Relaxed structures from a DFT study of these cases:
- the reaction Si* + HCOOH(g) → Si(HCOO)* + H* (on O) at a top Si atom (originally bonded to 4 O) on amorphous SiO2 with 1.4 free OH per nm²
- a top Si atom (originally bonded to 4 O) carrying 1 HCOO (the surface has 1 H on its O atoms) on amorphous SiO2 with 1.4 free OH per nm²

They can include metastable forms and reference structures, such as a clean host or a free molecule. Learned potentials proposed many of the starting structures, and made any amorphous part.

A slab (CH10O60Si29), relaxed in r2SCAN+rVV10 with the first 34 atoms held:
100
Lattice="12.0481 0 0 -0.1842 12.0409 0 0 0 30" pbc="T T F"
H 6.495 8.504 6
H 1.397 2.37 6.221
H 5.891 4.253 6.189
H 11.44 11.547 6.235
O 0.269 11.591 6.618
O 0.771 2.226 6.933
O 8.161 3.645 7.092
H 10.633 4.226 7.212
Si 6.606 3.958 7.436
Si 6.571 8.685 7.449
Si 0.771 0.764 7.654
O 7.192 10.182 7.744
H 2.94 4.14 7.884
Si 9.444 3.98 8.027
O 5.941 2.668 8.148
O 7.549 7.546 8.092
O 5.076 8.57 8.086
O 2.237 0.405 8.21
O 6.488 5.182 8.481
O 9.145 0.083 8.704
O 11.695 0.874 8.784
O 9.067 5.368 8.81
O 3.884 10.753 8.875
O 9.703 2.679 8.951
Si 7.654 6.183 8.968
Si 7.948 10.878 9.001
Si 3.326 0.06 9.346
Si 10.2 1.178 9.301
Si 4.285 9.267 9.312
O 8.806 9.659 9.647
O 2.968 8.441 9.835
O 6.863 11.426 10.101
O 5.329 9.28 10.562
O 2.308 11.819 10.685
Si 2.957 4.303 9.37
O 4.47 1.153 9.648
Si 5.327 2.512 9.626
O 2.975 5.892 9.586
O 4.333 3.717 9.996
O 1.738 3.644 10.235
O 7.326 6.41 10.534
O 6.587 2.604 10.628
Si 2.833 7.068 10.658
O 10.462 1.089 10.875
Si 9.127 9.474 11.283
O 1.413 6.922 11.422
O 9.131 3.236 11.556
O 4.095 7.122 11.687
Si 7.093 11.588 11.677
Si 7.711 2.483 11.753
Si 1.327 3.362 11.792
O 8.968 7.934 11.767
O 10.555 10.052 11.804
O 8.124 0.911 11.887
Si 10.437 2.313 11.932
O 11.766 3.206 11.868
Si 5.036 8.432 11.94
Si 7.653 6.995 12.004
O 7.991 10.318 12.082
Si 2.035 0.306 12.165
O 2.015 1.946 12.243
O 6.437 7.928 12.532
O 0.362 11.801 12.533
O 5.809 11.852 12.631
O 1.711 4.679 12.715
Si 1.105 6.217 12.859
O 4.269 9.432 12.917
O 7.787 5.812 13.101
Si 11.342 10.706 13.085
O 7.136 2.917 13.168
O 11.577 6.062 13.22
O 2.916 11.748 13.237
O 10.233 1.607 13.351
O 0.15 9.53 13.816
O 1.704 7.292 13.946
Si 3.678 10.504 13.956
O 10.237 11.347 14.149
Si 9.314 0.548 14.214
O 7.714 11.676 14.329
Si 6.098 12.024 14.26
Si 10.8 6.145 14.647
O 10.043 7.636 14.58
Si 7.333 2.553 14.738
Si 7.999 5.382 14.664
Si 1.303 8.728 14.653
O 9.593 5.083 14.75
O 2.605 9.676 14.834
O 4.928 11.071 14.863
O 6.13 1.457 14.957
H 8.713 9.045 15.109
O 8.708 1.779 15.18
O 7.267 4.062 15.327
C 9.633 8.557 15.446
O 7.504 6.64 15.564
O 11.747 5.904 15.914
O 0.763 8.366 16.134
H 0.29 6.638 16.165
H 7.104 6.433 16.411
H 11.901 8.646 16.386
O 10.214 8.869 16.458

A slab (CH10O60Si29), relaxed in r2SCAN+rVV10 with the first 34 atoms held:
100
Lattice="12.0481 0 0 -0.1842 12.0409 0 0 0 30" pbc="T T F"
H 6.495 8.504 6
H 1.397 2.37 6.221
H 5.891 4.253 6.189
H 11.44 11.547 6.235
O 0.269 11.591 6.618
O 0.771 2.226 6.933
O 8.161 3.645 7.092
H 10.633 4.226 7.212
Si 6.606 3.958 7.436
Si 6.571 8.685 7.449
Si 0.771 0.764 7.654
O 7.192 10.182 7.744
H 2.94 4.14 7.884
Si 9.444 3.98 8.027
O 5.941 2.668 8.148
O 7.549 7.546 8.092
O 5.076 8.57 8.086
O 2.237 0.405 8.21
O 6.488 5.182 8.481
O 9.145 0.083 8.704
O 11.695 0.874 8.784
O 9.067 5.368 8.81
O 3.884 10.753 8.875
O 9.703 2.679 8.951
Si 7.654 6.183 8.968
Si 7.948 10.878 9.001
Si 3.326 0.06 9.346
Si 10.2 1.178 9.301
Si 4.285 9.267 9.312
O 8.806 9.659 9.647
O 2.968 8.441 9.835
O 6.863 11.426 10.101
O 5.329 9.28 10.562
O 2.308 11.819 10.685
Si 3.034 4.287 9.374
O 4.466 1.146 9.639
Si 5.366 2.466 9.627
O 3.022 5.876 9.598
O 4.421 3.709 10.019
O 1.817 3.59 10.203
O 6.698 2.353 10.546
O 7.312 6.425 10.528
Si 2.824 7.061 10.653
O 10.411 1.077 10.88
Si 9.132 9.446 11.263
O 1.386 6.887 11.393
O 9.118 3.198 11.6
O 11.783 3.247 11.739
O 4.071 7.127 11.698
O 10.584 10.006 11.681
Si 7.075 11.54 11.699
Si 7.704 2.45 11.776
Si 1.362 3.352 11.753
O 8.961 7.92 11.78
Si 10.483 2.324 11.916
Si 5.001 8.446 11.948
Si 7.619 7.015 12.004
O 8.003 10.296 12.072
Si 2.002 0.291 12.156
O 8.176 0.856 12.163
O 1.978 1.928 12.243
O 6.412 7.961 12.526
O 0.331 11.776 12.485
O 1.801 4.663 12.649
O 5.77 11.824 12.599
Si 1.145 6.177 12.848
O 4.201 9.433 12.911
O 6.905 2.993 13.026
Si 11.285 10.683 13
O 7.719 5.842 13.098
O 2.874 11.754 13.237
O 10.381 1.653 13.362
O 11.679 5.874 13.367
O 0.064 9.509 13.766
Si 9.154 0.568 13.929
O 1.695 7.303 13.892
O 10.07 11.348 13.892
Si 3.599 10.494 13.96
Si 6.025 12.003 14.256
O 9.55 4.752 14.448
O 7.612 11.639 14.379
H 11.388 2.781 14.512
Si 7.153 2.61 14.597
Si 11.116 4.971 14.598
Si 8.05 5.336 14.607
Si 1.216 8.713 14.618
O 8.568 1.858 14.84
O 11.885 3.573 14.78
O 2.496 9.694 14.82
O 5.998 1.478 14.856
O 4.849 11.061 14.857
O 7.148 4.102 15.231
O 7.922 6.615 15.579
O 11.455 5.879 15.978
H 0.262 7.49 16.14
O 0.667 8.366 16.091
H 7.948 6.434 16.523
C 10.829 5.746 17.168
O 9.856 5.081 17.367
H 11.333 6.356 17.93
